Relaxed structures: Fm-3m HfN(100) on P4mm BaTiO3(100)

8 cells of HfN(100) on 5 of BaTiO3(100), with [010] along [02-1]; the film is strained by +0.0% and −1.5% in the plane and +0.4% along its normal. The learned potential PET-MAD placed the film on the substrate, for up to three pairs of terminations. DFT then relaxed up to 6 Å on each side of the interface, with the rest of the substrate held and the rest of the film rigid, and the same atoms of each slab alone.

The interface (25 Ba, 48 Hf, 48 N, 75 O and 25 Ti atoms), relaxed in r2SCAN+rVV10:
221
Lattice="-7.9523 4.0379 0 -3.9762 -8.0758 0 0 0 44.8" pbc="T T F"
O -5.971 -6.108 6.512
O -9.947 -2.07 6.512
O -5.971 -2.07 6.512
O -1.995 -2.07 6.512
O -5.971 1.968 6.512
Ba -3.967 -8.055 6.557
Ba -7.943 -4.018 6.557
Ba -3.967 -4.018 6.557
Ba -7.943 0.02 6.557
Ba -3.966 0.02 6.557
O -3.985 -6.096 8.423
Ti -5.949 -6.001 8.405
O -9.943 -4.107 8.415
O -5.966 -4.107 8.415
O -7.961 -2.058 8.423
O -3.985 -2.058 8.423
Ti -9.925 -1.964 8.405
Ti -5.949 -1.964 8.405
Ti -1.972 -1.964 8.405
O -9.943 -0.069 8.415
O -5.966 -0.069 8.415
O -1.99 -0.069 8.415
O -7.961 1.98 8.423
O -3.985 1.98 8.423
Ti -5.949 2.074 8.405
Ba -3.973 -8.062 10.463
O -5.966 -6.103 10.452
Ba -7.949 -4.024 10.463
Ba -3.973 -4.024 10.463
O -9.943 -2.065 10.452
O -5.966 -2.065 10.452
O -1.99 -2.065 10.452
Ba -7.949 0.014 10.463
Ba -3.973 0.014 10.463
O -5.966 1.973 10.452
O -3.976 -6.101 12.423
Ti -5.964 -5.989 12.423
O -9.94 -4.123 12.423
O -5.964 -4.123 12.423
O -7.952 -2.064 12.423
O -3.976 -2.063 12.423
Ti -9.94 -1.951 12.423
Ti -5.964 -1.951 12.423
Ti -1.988 -1.951 12.423
O -9.94 -0.085 12.423
O -5.964 -0.085 12.423
O -1.988 -0.085 12.423
O -7.952 1.974 12.423
O -3.976 1.974 12.423
Ti -5.964 2.087 12.423
Ba -3.976 -8.063 14.411
O -5.964 -6.101 14.411
Ba -7.952 -4.025 14.411
Ba -3.976 -4.025 14.411
O -9.94 -2.064 14.411
O -5.964 -2.063 14.411
O -1.988 -2.063 14.411
Ba -7.952 0.013 14.411
Ba -3.976 0.013 14.411
O -5.964 1.974 14.411
O -3.976 -6.101 16.399
Ti -5.964 -5.989 16.399
O -9.94 -4.123 16.399
O -5.964 -4.123 16.399
O -7.952 -2.064 16.399
O -3.976 -2.063 16.399
Ti -9.94 -1.951 16.399
Ti -5.964 -1.951 16.399
Ti -1.988 -1.951 16.399
O -9.94 -0.085 16.399
O -5.964 -0.085 16.399
O -1.988 -0.085 16.399
O -7.952 1.974 16.399
O -3.976 1.974 16.399
Ti -5.964 2.087 16.399
Ba -3.976 -8.063 18.387
O -5.964 -6.101 18.387
Ba -7.952 -4.025 18.387
Ba -3.976 -4.025 18.387
O -9.94 -2.064 18.387
O -5.964 -2.063 18.387
O -1.988 -2.063 18.387
Ba -7.952 0.013 18.387
Ba -3.976 0.013 18.387
O -5.964 1.974 18.387
Ti -5.977 -6.094 20.28
Ti -5.992 -2.007 20.308
Ti -1.981 -2.038 20.325
Ti -5.981 2.024 20.294
O -3.99 -6.113 20.401
O -9.935 -4.105 20.425
O -5.966 -4.101 20.392
Ti -9.924 -1.967 20.354
O -7.965 -2.039 20.374
O -5.969 -0.072 20.425
O -9.93 -0.009 20.392
O -2.001 -0.034 20.402
O -7.912 1.981 20.403
O -3.962 1.975 20.399
O -3.97 -2.052 20.461
Ba -4.027 -4.137 22.225
Ba -7.971 -4.035 22.199
Ba -3.977 -8.056 22.297
Ba -4.001 -0.041 22.313
O -1.798 -2.003 22.439
O -9.935 -1.905 22.432
O -5.852 1.908 22.442
O -6.16 -2.142 22.452
Ba -7.898 0.028 22.499
O -5.959 -6.14 22.634
O -4.055 -2.223 23.949
O -9.956 -3.957 24.075
Ti -2.35 -2.042 24.205
Ti -5.686 2.409 24.199
Ti -6.082 -2.385 24.273
Ti -10.023 -1.885 24.371
Ti -5.872 -6.189 24.502
O -3.945 -6.488 24.703
O -5.484 -4.235 24.73
O -8.094 -2.204 24.687
O -2.296 -0.131 24.686
O -9.852 0.174 24.664
O -7.818 -5.751 24.768
O -7.17 1.709 24.924
O -5.793 -0.769 24.958
Hf -3.624 -7.272 26.721
Hf -4.745 -4.224 26.786
Hf -1.711 -3.34 26.797
Hf -8.593 -2.294 26.814
Hf -2.643 -0.309 26.783
N -5.706 -6.289 26.878
Hf -7.744 -5.348 26.887
N -3.715 -2.272 26.948
Hf -6.768 1.752 26.949
N -2.704 -5.292 26.952
N -9.664 -4.325 26.97
N -6.668 -3.253 27.011
Hf -5.667 -1.157 26.961
N -0.701 -1.221 27.035
N -7.697 -0.256 27.077
N -4.689 0.773 27.063
N -3.691 -7.305 29.037
N -7.676 -5.295 29.105
N -4.692 -4.282 29.052
N -1.712 -3.277 29.094
N -8.661 -2.276 29.101
N -2.704 -0.244 29.089
Hf -5.667 -6.303 29.203
Hf -2.703 -5.304 29.209
Hf -9.671 -4.272 29.237
Hf -6.672 -3.277 29.246
Hf -3.678 -2.281 29.224
N -5.681 -1.247 29.168
Hf -0.725 -1.235 29.241
N -6.685 1.77 29.16
Hf -7.703 -0.252 29.282
Hf -4.675 0.768 29.273
Hf -3.699 -7.311 31.419
Hf -7.659 -5.296 31.421
Hf -4.686 -4.294 31.41
Hf -1.706 -3.279 31.435
Hf -8.662 -2.265 31.434
Hf -5.681 -1.255 31.44
Hf -2.693 -0.241 31.433
Hf -6.681 1.77 31.441
N -5.677 -6.303 31.512
N -2.7 -5.297 31.521
N -9.657 -4.283 31.536
N -6.672 -3.278 31.538
N -3.691 -2.268 31.529
N -0.714 -1.259 31.54
N -4.686 0.763 31.548
N -7.669 -0.247 31.556
N -3.687 -7.314 33.733
Hf -5.675 -6.305 33.733
N -7.663 -5.295 33.733
Hf -2.692 -5.295 33.733
Hf -9.651 -4.286 33.733
N -4.681 -4.286 33.733
Hf -6.669 -3.276 33.733
N -1.698 -3.276 33.733
N -8.657 -2.267 33.733
Hf -3.687 -2.267 33.733
N -5.675 -1.258 33.733
Hf -0.704 -1.258 33.733
Hf -7.663 -0.248 33.733
N -2.693 -0.248 33.733
Hf -4.681 0.761 33.733
N -6.669 1.771 33.733
Hf -3.685 -7.315 35.989
N -5.672 -6.305 36.006
Hf -7.661 -5.296 35.989
N -2.69 -5.295 36.006
N -9.648 -4.286 36.006
Hf -4.679 -4.287 35.989
N -6.666 -3.276 36.006
Hf -1.697 -3.277 35.989
Hf -8.655 -2.268 35.989
N -3.684 -2.267 36.006
Hf -5.673 -1.258 35.989
N -0.702 -1.258 36.006
N -7.66 -0.248 36.006
Hf -2.691 -0.249 35.989
N -4.678 0.761 36.006
Hf -6.667 1.77 35.989
Hf -5.669 -6.304 38.153
Hf -2.687 -5.295 38.153
Hf -9.646 -4.286 38.153
Hf -6.664 -3.276 38.153
Hf -3.681 -2.267 38.153
Hf -0.699 -1.257 38.153
Hf -7.658 -0.248 38.153
Hf -4.675 0.762 38.153
N -3.68 -7.314 38.363
N -7.657 -5.295 38.363
N -4.674 -4.285 38.363
N -1.692 -3.276 38.363
N -8.651 -2.266 38.363
N -5.668 -1.257 38.363
N -2.686 -0.247 38.363
N -6.663 1.772 38.363

The strained slab of Fm-3m HfN(100) alone (48 Hf and 48 N atoms), relaxed in r2SCAN+rVV10:
96
Lattice="-7.9523 4.0379 0 -3.9762 -8.0758 0 0 0 25.6" pbc="T T F"
N -5.688 -6.33 7.106
N -2.706 -5.321 7.106
N -9.665 -4.311 7.106
N -6.682 -3.302 7.106
N -3.7 -2.292 7.106
N -0.718 -1.283 7.106
N -7.677 -0.273 7.106
N -4.694 0.736 7.106
Hf -3.7 -7.34 7.281
Hf -7.676 -5.321 7.281
Hf -4.694 -4.312 7.281
Hf -1.712 -3.302 7.28
Hf -8.671 -2.292 7.281
Hf -5.689 -1.283 7.28
Hf -2.706 -0.273 7.281
Hf -6.683 1.746 7.281
N -3.7 -7.339 9.372
N -7.677 -5.32 9.372
N -4.694 -4.311 9.372
N -1.712 -3.301 9.372
N -8.671 -2.292 9.372
N -5.689 -1.282 9.372
N -2.706 -0.273 9.372
N -6.683 1.746 9.372
Hf -5.689 -6.33 9.486
Hf -2.706 -5.32 9.486
Hf -9.665 -4.311 9.486
Hf -6.683 -3.301 9.486
Hf -3.701 -2.292 9.486
Hf -0.719 -1.282 9.486
Hf -7.677 -0.273 9.486
Hf -4.695 0.736 9.486
Hf -3.701 -7.338 11.622
Hf -7.677 -5.32 11.622
Hf -4.695 -4.31 11.622
Hf -1.713 -3.301 11.622
Hf -8.671 -2.291 11.622
Hf -5.689 -1.282 11.622
Hf -2.707 -0.272 11.622
Hf -6.683 1.747 11.622
N -5.689 -6.329 11.745
N -2.707 -5.319 11.745
N -9.665 -4.31 11.745
N -6.683 -3.3 11.745
N -3.701 -2.291 11.745
N -0.719 -1.282 11.745
N -7.677 -0.272 11.745
N -4.695 0.738 11.745
N -3.701 -7.338 13.927
Hf -5.689 -6.329 13.927
N -7.677 -5.319 13.927
Hf -2.707 -5.319 13.927
Hf -9.665 -4.31 13.927
N -4.695 -4.31 13.927
Hf -6.683 -3.3 13.927
N -1.713 -3.3 13.927
N -8.671 -2.291 13.927
Hf -3.701 -2.291 13.927
N -5.689 -1.281 13.927
Hf -0.719 -1.281 13.927
Hf -7.677 -0.272 13.927
N -2.707 -0.272 13.927
Hf -4.695 0.738 13.927
N -6.683 1.747 13.927
Hf -3.699 -7.339 16.183
N -5.686 -6.329 16.2
Hf -7.675 -5.32 16.183
N -2.704 -5.319 16.2
N -9.662 -4.31 16.2
Hf -4.693 -4.31 16.183
N -6.68 -3.3 16.2
Hf -1.711 -3.301 16.183
Hf -8.669 -2.291 16.183
N -3.698 -2.291 16.2
Hf -5.687 -1.282 16.183
N -0.716 -1.281 16.2
N -7.674 -0.272 16.2
Hf -2.705 -0.273 16.183
N -4.692 0.738 16.2
Hf -6.681 1.746 16.183
Hf -5.684 -6.328 18.346
Hf -2.702 -5.319 18.346
Hf -9.66 -4.309 18.346
Hf -6.678 -3.3 18.346
Hf -3.696 -2.29 18.346
Hf -0.713 -1.281 18.346
Hf -7.672 -0.271 18.346
Hf -4.69 0.738 18.346
N -3.695 -7.337 18.557
N -7.671 -5.318 18.557
N -4.689 -4.309 18.557
N -1.706 -3.299 18.557
N -8.665 -2.29 18.557
N -5.683 -1.28 18.557
N -2.7 -0.271 18.557
N -6.677 1.748 18.557

The interface (25 Ba, 48 Hf, 48 N, 75 O and 25 Ti atoms), relaxed in r2SCAN+rVV10:
221
Lattice="-7.9523 4.0379 0 -3.9762 -8.0758 0 0 0 46.08" pbc="T T F"
O -3.88 -6.147 6.743
O -7.856 -2.109 6.743
O -3.88 -2.109 6.743
O -7.856 1.929 6.743
O -3.88 1.929 6.743
O -9.894 -4.188 6.765
O -5.917 -4.189 6.765
O -9.893 -0.151 6.765
O -5.917 -0.151 6.765
O -1.941 -0.151 6.765
Ti -6.04 -5.98 6.875
Ti -10.016 -1.942 6.875
Ti -6.04 -1.942 6.875
Ti -2.064 -1.942 6.875
Ti -6.04 2.096 6.875
Ba -7.971 -4.029 8.676
Ba -3.995 -4.029 8.676
Ba -7.971 0.009 8.676
Ba -3.995 0.009 8.676
Ba -0.019 0.009 8.676
O -5.942 -6.109 8.755
O -9.918 -2.072 8.755
O -5.942 -2.072 8.755
O -1.966 -2.072 8.755
O -5.942 1.966 8.755
O -3.928 -6.114 10.743
O -9.921 -4.141 10.745
O -5.945 -4.141 10.745
O -7.904 -2.076 10.743
O -3.928 -2.076 10.743
O -9.921 -0.103 10.745
O -5.945 -0.103 10.745
O -1.969 -0.103 10.745
O -7.904 1.962 10.743
O -3.928 1.962 10.743
Ti -6.033 -5.975 10.761
Ti -10.009 -1.937 10.761
Ti -6.033 -1.937 10.761
Ti -2.057 -1.937 10.761
Ti -6.033 2.101 10.761
Ba -3.976 -8.063 12.729
O -5.964 -6.101 12.729
Ba -7.952 -4.025 12.729
Ba -3.976 -4.025 12.729
O -9.94 -2.064 12.729
O -5.964 -2.063 12.729
O -1.988 -2.063 12.729
Ba -7.952 0.013 12.729
Ba -3.976 0.013 12.729
O -5.964 1.974 12.729
O -3.976 -6.101 14.717
Ti -5.964 -5.989 14.717
O -9.94 -4.123 14.717
O -5.964 -4.123 14.717
O -7.952 -2.064 14.717
O -3.976 -2.063 14.717
Ti -9.94 -1.951 14.717
Ti -5.964 -1.951 14.717
Ti -1.988 -1.951 14.717
O -9.94 -0.085 14.717
O -5.964 -0.085 14.717
O -1.988 -0.085 14.717
O -7.952 1.974 14.717
O -3.976 1.974 14.717
Ti -5.964 2.087 14.717
Ba -3.976 -8.063 16.705
O -5.964 -6.101 16.705
Ba -7.952 -4.025 16.705
Ba -3.976 -4.025 16.705
O -9.94 -2.064 16.705
O -5.964 -2.063 16.705
O -1.988 -2.063 16.705
Ba -7.952 0.013 16.705
Ba -3.976 0.013 16.705
O -5.964 1.974 16.705
O -3.976 -6.101 18.693
Ti -5.964 -5.989 18.693
O -9.94 -4.123 18.693
O -5.964 -4.123 18.693
O -7.952 -2.064 18.693
O -3.976 -2.063 18.693
Ti -9.94 -1.951 18.693
Ti -5.964 -1.951 18.693
Ti -1.988 -1.951 18.693
O -9.94 -0.085 18.693
O -5.964 -0.085 18.693
O -1.988 -0.085 18.693
O -7.952 1.974 18.693
O -3.976 1.974 18.693
Ti -5.964 2.087 18.693
O -5.931 -6.064 20.713
Ba -7.946 -4.122 20.675
Ba -3.975 -4.041 20.679
O -9.916 -2.057 20.721
O -2.023 -2.077 20.711
O -5.988 -2.048 20.721
Ba -3.945 0.032 20.679
Ba -0.031 -0.035 20.679
Ba -7.956 0.078 20.675
O -5.964 1.987 20.701
Ti -9.926 -2.06 22.525
Ti -5.974 -2.016 22.525
O -1.989 -0.022 22.733
O -7.971 2.017 22.72
O -3.964 1.989 22.722
Ti -5.964 -6.11 22.785
O -3.887 -6.098 22.817
O -9.918 -4.014 22.776
O -5.946 -3.971 22.804
O -4.069 -2.022 22.816
Ti -1.98 -1.995 22.781
O -9.957 -0.115 22.798
O -5.987 -0.066 22.77
Ti -5.959 2.003 22.771
O -7.952 -2.043 22.852
O -5.925 -6.055 24.634
Ba -7.885 -4.06 24.649
Ba -3.968 -4.059 24.613
O -2.03 -2.075 24.633
Ba -8.016 -0.013 24.644
O -5.968 1.996 24.639
Ba -4.033 0.02 24.654
Ba -7.898 3.977 24.655
O -9.72 -2.33 25.569
O -6.17 -1.727 25.571
Hf -9.512 -2.473 27.499
Hf -6.371 -1.574 27.5
N -10.435 -4.527 27.843
N -7.471 -3.546 27.792
N -8.411 -0.499 27.789
N -5.445 0.481 27.842
N -6.475 -6.565 27.86
N -3.491 -5.518 27.881
N -4.437 -2.563 27.882
N -1.452 -1.516 27.856
Hf -8.454 -5.573 28.001
Hf -5.473 -4.6 28.019
Hf -2.455 -3.48 28.016
Hf -7.424 1.528 27.998
Hf -4.501 -7.572 28.068
Hf -3.427 -0.508 28.068
N -9.441 -2.514 30.021
N -6.439 -1.53 30.021
N -4.466 -7.565 30.126
N -8.449 -5.564 30.067
N -5.458 -4.551 30.08
N -2.469 -3.53 30.079
N -3.461 -0.516 30.125
N -7.43 1.52 30.066
Hf -6.471 -6.542 30.231
Hf -3.407 -5.552 30.216
Hf -10.382 -4.487 30.21
Hf -7.479 -3.46 30.173
Hf -4.52 -2.529 30.216
Hf -1.456 -1.54 30.23
Hf -8.402 -0.583 30.171
Hf -5.498 0.443 30.21
Hf -8.446 -5.565 32.346
Hf -7.433 1.522 32.345
Hf -4.463 -7.577 32.353
Hf -5.451 -4.549 32.352
Hf -2.475 -3.532 32.351
Hf -9.442 -2.534 32.38
Hf -6.437 -1.509 32.38
Hf -3.463 -0.505 32.352
N -6.448 -6.559 32.494
N -3.462 -5.553 32.485
N -10.422 -4.544 32.483
N -7.443 -3.527 32.467
N -4.464 -2.528 32.485
N -1.478 -1.523 32.493
N -8.435 -0.516 32.467
N -5.457 0.5 32.483
N -4.46 -7.574 34.667
Hf -6.448 -6.564 34.667
N -8.436 -5.555 34.667
Hf -3.466 -5.555 34.667
Hf -10.424 -4.545 34.667
N -5.454 -4.545 34.667
Hf -7.442 -3.536 34.667
N -2.472 -3.536 34.667
N -9.43 -2.526 34.667
Hf -4.46 -2.526 34.667
N -6.448 -1.517 34.667
Hf -1.478 -1.517 34.667
Hf -8.436 -0.507 34.667
N -3.466 -0.507 34.667
Hf -5.454 0.502 34.667
N -7.442 1.512 34.667
Hf -4.458 -7.575 36.923
N -6.445 -6.564 36.94
Hf -8.434 -5.556 36.923
N -3.463 -5.555 36.94
N -10.421 -4.545 36.94
Hf -5.452 -4.546 36.923
N -7.439 -3.536 36.94
Hf -2.47 -3.537 36.923
Hf -9.428 -2.527 36.923
N -4.457 -2.526 36.94
Hf -6.446 -1.518 36.923
N -1.475 -1.517 36.94
N -8.433 -0.508 36.94
Hf -3.464 -0.508 36.923
N -5.451 0.502 36.94
Hf -7.44 1.511 36.923
Hf -6.442 -6.564 39.086
Hf -3.46 -5.554 39.086
Hf -10.419 -4.545 39.086
Hf -7.437 -3.536 39.086
Hf -4.454 -2.526 39.086
Hf -1.472 -1.517 39.086
Hf -8.431 -0.507 39.086
Hf -5.449 0.502 39.086
N -4.454 -7.573 39.297
N -8.43 -5.554 39.297
N -5.448 -4.545 39.297
N -2.465 -3.535 39.297
N -9.424 -2.526 39.297
N -6.441 -1.516 39.297
N -3.459 -0.507 39.297
N -7.436 1.512 39.297
